Relaxed structures: Pnma YAlO3(100) on Cmc21 Si2N2O(110)

2 cells of YAlO3(100) on 3 of Si2N2O(110), with [001] along [1-10]; the film is strained by +1.0% and −1.2% in the plane and +0.3% along its normal. The learned potential PET-MAD placed the film on the substrate, for up to three pairs of terminations. DFT then relaxed up to 6 Å on each side of the interface, with the rest of the substrate held and the rest of the film rigid, and the same atoms of each slab alone.

The interface (28 Al, 48 N, 108 O, 48 Si and 28 Y atoms), relaxed in r2SCAN+rVV10:
260
Lattice="0 5.2174 0 -14.5465 0 0 0 0 50.4" pbc="T T F"
N -13.819 2.259 6.774
N -8.97 2.259 6.774
N -4.121 2.259 6.774
Si -12.316 2.621 7.19
Si -7.467 2.621 7.19
Si -2.618 2.621 7.19
O -11.732 4.103 7.3
O -6.883 4.103 7.3
O -2.034 4.103 7.3
N -11.366 1.462 7.932
N -6.517 1.462 7.932
N -1.668 1.462 7.932
Si -14.519 1.683 8.174
Si -9.67 1.683 8.174
Si -4.821 1.683 8.174
Si -12.12 0.007 8.453
Si -7.272 0.007 8.453
Si -2.423 0.007 8.453
N -13.802 0.19 8.741
N -8.953 0.19 8.741
N -4.104 0.19 8.741
O -14.326 2.77 9.408
O -9.477 2.77 9.408
O -4.628 2.77 9.408
Si -9.701 4.314 9.859
Si -4.852 4.314 9.859
Si -0.003 4.314 9.859
N -11.379 4.71 9.917
N -6.53 4.71 9.917
N -1.681 4.71 9.917
N -13.799 4.506 11.398
N -8.95 4.506 11.398
N -4.102 4.506 11.398
Si -12.126 4.879 11.461
Si -7.277 4.879 11.461
Si -2.429 4.879 11.461
O -11.867 1.174 11.992
O -7.019 1.174 11.992
O -2.17 1.174 11.992
N -11.373 3.775 12.552
N -6.524 3.775 12.552
N -1.675 3.775 12.552
Si -9.699 4.005 12.868
Si -4.85 4.005 12.868
Si -0.001 4.005 12.868
Si -12.123 2.328 13.106
Si -7.274 2.328 13.106
Si -2.425 2.328 13.106
N -13.797 2.558 13.422
N -8.948 2.558 13.422
N -4.1 2.558 13.422
O -14.292 5.16 13.982
O -9.443 5.16 13.982
O -4.594 5.16 13.982
Si -9.699 1.455 14.518
Si -4.85 1.455 14.518
Si -0.001 1.455 14.518
N -11.373 1.84 14.583
N -6.524 1.84 14.583
N -1.675 1.84 14.583
N -13.797 1.605 16.06
N -8.948 1.605 16.06
N -4.1 1.605 16.06
Si -12.123 1.991 16.125
Si -7.274 1.991 16.125
Si -2.425 1.991 16.125
O -11.867 3.503 16.66
O -7.019 3.503 16.66
O -2.17 3.503 16.66
N -11.373 0.887 17.22
N -6.524 0.887 17.22
N -1.675 0.887 17.22
Si -9.699 1.118 17.536
Si -4.85 1.118 17.536
Si -0.001 1.118 17.536
Si -12.123 4.658 17.774
Si -7.274 4.658 17.774
Si -2.425 4.658 17.774
N -13.797 4.888 18.09
N -8.948 4.888 18.09
N -4.1 4.888 18.09
O -14.292 2.272 18.651
O -9.443 2.272 18.651
O -4.594 2.272 18.651
Si -9.691 3.774 19.182
Si -4.861 3.795 19.197
Si -0.004 3.78 19.17
N -11.367 4.123 19.235
N -1.677 4.16 19.24
N -6.534 4.216 19.281
N -13.779 3.897 20.7
N -8.95 3.874 20.738
N -4.12 4.031 20.747
Si -12.107 4.282 20.772
Si -7.295 4.366 20.838
Si -2.429 4.394 20.766
O -11.881 0.618 21.179
O -2.205 0.73 21.168
O -7.063 0.634 21.488
N -11.38 3.189 21.937
N -6.543 3.261 21.915
N -1.667 3.303 21.872
Si -14.527 3.379 22.147
Si -9.685 3.349 22.216
Si -4.876 3.551 22.224
Si -12.125 1.672 22.398
Si -2.41 1.824 22.362
Si -7.27 1.831 22.603
N -13.802 1.919 22.694
N -4.08 2.096 22.684
N -8.976 1.938 22.945
O -14.127 4.477 23.296
O -9.312 4.513 23.277
O -4.666 4.699 23.442
Si -0.028 0.786 23.725
N -1.637 1.236 23.743
N -11.478 1.025 23.813
Si -4.854 1.094 23.834
Si -9.836 0.715 23.854
N -6.427 1.644 24.067
O -13.972 0.613 25.263
O -4.101 1.448 25.274
Al -2.374 1.016 25.395
O -9.851 0.193 25.499
O -2.584 4.51 25.534
Y -12.058 4.674 25.473
Al -6.874 1.43 25.898
O -6.531 4.921 25.895
Y -4.625 3.742 26.025
O -8.505 2.055 26.293
O -1.262 1.802 26.518
O -12.051 1.067 26.82
Al -14.042 1.478 26.848
Al -10.167 1.517 26.836
Y -8.29 4.165 26.961
O -6.038 2.45 27.087
Y -1.389 3.933 27.161
O -13.705 3.061 27.599
O -10.575 3.106 27.582
O -3.44 3.06 27.804
O -14.297 0.364 28.241
O -9.89 0.417 28.241
O -7 0.241 28.401
O -2.825 0.297 28.366
Y -4.813 1.461 28.782
Y -12.115 1.468 29.084
O -8.447 3.514 29.156
O -1.223 3.55 29.342
Al -13.931 4.033 29.329
Al -10.308 4.031 29.255
Al -3.137 4.013 29.396
Al -6.708 4.102 29.541
O -12.114 4.481 29.461
O -4.931 4.455 29.542
Y -1.345 1.311 29.649
Y -8.429 1.351 29.68
O -6.371 2.45 30.376
O -3.407 2.438 30.438
O -13.584 2.499 30.424
O -10.618 2.493 30.402
O -14.26 5.1 30.912
O -9.973 5.085 30.889
O -2.745 5.049 30.985
O -7.028 5.067 31.028
Y -12.139 3.951 31.75
Y -4.865 3.951 31.75
O -8.5 1.836 31.913
O -1.227 1.836 31.913
Al -13.955 1.397 32.029
Al -10.319 1.397 32.029
Al -6.682 1.397 32.029
Al -3.046 1.397 32.029
O -12.137 0.958 32.144
O -4.864 0.958 32.144
Y -8.499 4.059 32.305
Y -1.226 4.059 32.305
O -13.635 2.928 33.13
O -10.638 2.926 33.129
O -6.361 2.928 33.13
O -3.365 2.926 33.129
O -14.276 0.317 33.587
O -9.998 0.319 33.587
O -7.003 0.317 33.587
O -2.725 0.319 33.587
Y -12.136 1.452 34.413
Y -4.862 1.452 34.413
O -8.501 3.568 34.575
O -1.227 3.568 34.575
Al -13.955 4.006 34.689
Al -10.319 4.007 34.689
Al -6.682 4.006 34.689
Al -3.045 4.007 34.689
O -12.136 4.446 34.804
O -4.863 4.446 34.804
Y -8.502 1.342 34.967
Y -1.229 1.342 34.967
O -13.634 2.478 35.794
O -10.64 2.476 35.791
O -6.361 2.478 35.794
O -3.366 2.476 35.791
O -14.276 5.084 36.248
O -9.998 5.085 36.248
O -7.003 5.084 36.248
O -2.725 5.085 36.248
Y -12.139 3.951 37.072
Y -4.865 3.951 37.072
O -8.5 1.836 37.236
O -1.227 1.836 37.236
Al -13.955 1.397 37.352
Al -10.319 1.397 37.351
Al -6.682 1.397 37.352
Al -3.046 1.397 37.351
O -12.137 0.958 37.466
O -4.864 0.958 37.466
Y -8.499 4.059 37.628
Y -1.226 4.059 37.628
O -13.635 2.928 38.453
O -10.638 2.926 38.452
O -6.361 2.928 38.453
O -3.365 2.926 38.452
O -14.279 0.308 38.907
O -9.995 0.308 38.907
O -7.006 0.308 38.907
O -2.721 0.308 38.907
Y -12.137 1.441 39.708
Y -4.864 1.441 39.708
O -8.5 3.58 39.953
O -1.227 3.58 39.953
Al -13.938 4.012 40.035
Al -10.335 4.012 40.033
Al -6.664 4.012 40.035
Al -3.062 4.012 40.033
O -12.136 4.451 40.145
O -4.863 4.451 40.145
Y -8.501 1.287 40.326
Y -1.227 1.287 40.326
O -13.65 2.453 41.044
O -10.623 2.454 41.044
O -6.377 2.453 41.044
O -3.35 2.454 41.044
O -14.246 5.115 41.628
O -10.028 5.115 41.628
O -6.973 5.115 41.628
O -2.755 5.115 41.628
Y -12.136 3.999 42.512
Y -4.863 3.999 42.512
Al -13.861 1.541 42.605
Al -10.41 1.541 42.606
Al -6.588 1.541 42.605
Al -3.137 1.541 42.606
O -8.499 1.625 42.678
O -1.226 1.625 42.678
O -12.136 0.966 42.906
O -4.862 0.966 42.906
Y -8.501 3.87 42.925
Y -1.227 3.87 42.925
O -13.832 3.079 43.595
O -10.443 3.079 43.598
O -6.558 3.079 43.595
O -3.169 3.079 43.598

The strained slab of Pnma YAlO3(100) alone (28 Al, 84 O and 28 Y atoms), relaxed in r2SCAN+rVV10:
140
Lattice="0 5.2174 0 -14.5465 0 0 0 0 32" pbc="T T F"
O -14.091 4.904 7.106
O -10.209 4.904 7.106
O -6.817 4.904 7.105
O -2.935 4.904 7.106
O -8.513 1.79 7.785
O -1.24 1.79 7.785
Y -12.149 4.107 7.768
Y -4.876 4.106 7.767
O -12.15 1.139 8.014
O -4.876 1.139 8.014
Al -14.064 1.216 8.09
Al -10.235 1.216 8.09
Al -6.791 1.216 8.09
Al -2.962 1.216 8.09
Y -8.513 3.972 8.171
Y -1.24 3.972 8.17
O -13.682 2.86 9.053
O -10.617 2.861 9.053
O -6.409 2.861 9.053
O -3.344 2.861 9.053
O -14.27 0.307 9.652
O -10.029 0.306 9.652
O -6.997 0.307 9.652
O -2.755 0.307 9.652
Y -12.149 1.469 10.359
Y -4.876 1.469 10.359
O -8.513 3.53 10.545
O -1.239 3.53 10.545
Al -13.986 3.966 10.659
Al -10.313 3.966 10.659
Al -6.713 3.966 10.658
Al -3.04 3.966 10.659
O -12.149 4.393 10.715
O -4.876 4.393 10.715
Y -8.513 1.322 10.988
Y -1.24 1.322 10.988
O -13.646 2.45 11.769
O -10.652 2.449 11.769
O -6.373 2.45 11.769
O -3.379 2.449 11.769
O -14.278 5.044 12.248
O -10.02 5.044 12.249
O -7.005 5.044 12.248
O -2.746 5.044 12.249
Y -12.151 3.921 13.057
Y -4.878 3.921 13.057
O -8.512 1.806 13.221
O -1.239 1.806 13.221
Al -13.968 1.366 13.337
Al -10.331 1.366 13.336
Al -6.694 1.366 13.337
Al -3.058 1.366 13.336
O -12.149 0.927 13.451
O -4.876 0.927 13.451
Y -8.511 4.029 13.612
Y -1.238 4.029 13.612
O -13.647 2.897 14.438
O -10.65 2.895 14.437
O -6.374 2.897 14.438
O -3.377 2.895 14.437
O -14.289 0.286 14.894
O -10.01 0.288 14.894
O -7.015 0.286 14.894
O -2.737 0.288 14.894
Y -12.148 1.422 15.72
Y -4.875 1.422 15.72
O -8.513 3.537 15.882
O -1.24 3.537 15.882
Al -13.968 3.975 15.996
Al -10.331 3.976 15.996
Al -6.694 3.975 15.996
Al -3.058 3.976 15.996
O -12.149 4.415 16.111
O -4.875 4.415 16.111
Y -8.514 1.311 16.275
Y -1.241 1.311 16.275
O -13.646 2.448 17.101
O -10.652 2.445 17.098
O -6.373 2.448 17.101
O -3.379 2.445 17.098
O -14.289 5.053 17.555
O -10.011 5.055 17.555
O -7.016 5.053 17.555
O -2.737 5.055 17.555
Y -12.151 3.921 18.38
Y -4.878 3.921 18.38
O -8.512 1.806 18.543
O -1.239 1.806 18.543
Al -13.968 1.366 18.659
Al -10.331 1.366 18.659
Al -6.694 1.366 18.659
Al -3.058 1.366 18.659
O -12.149 0.927 18.773
O -4.876 0.927 18.773
Y -8.511 4.029 18.935
Y -1.238 4.029 18.935
O -13.647 2.897 19.76
O -10.65 2.895 19.759
O -6.374 2.897 19.76
O -3.377 2.895 19.759
O -14.292 0.277 20.214
O -10.007 0.277 20.214
O -7.019 0.277 20.214
O -2.734 0.277 20.214
Y -12.149 1.41 21.016
Y -4.876 1.41 21.016
O -8.512 3.55 21.261
O -1.239 3.55 21.261
Al -13.95 3.981 21.342
Al -10.348 3.981 21.341
Al -6.677 3.981 21.342
Al -3.074 3.981 21.341
O -12.149 4.42 21.452
O -4.875 4.42 21.452
Y -8.513 1.256 21.634
Y -1.24 1.256 21.634
O -13.663 2.422 22.351
O -10.636 2.423 22.351
O -6.389 2.422 22.351
O -3.363 2.423 22.351
O -14.259 5.084 22.935
O -10.041 5.085 22.936
O -6.985 5.084 22.935
O -2.768 5.085 22.936
Y -12.149 3.969 23.819
Y -4.875 3.969 23.819
Al -13.874 1.51 23.912
Al -10.423 1.51 23.913
Al -6.6 1.51 23.912
Al -3.149 1.51 23.913
O -8.512 1.594 23.985
O -1.238 1.594 23.985
O -12.148 0.935 24.214
O -4.875 0.935 24.214
Y -8.513 3.839 24.232
Y -1.24 3.839 24.232
O -13.844 3.048 24.902
O -10.455 3.048 24.906
O -6.571 3.048 24.902
O -3.182 3.048 24.906
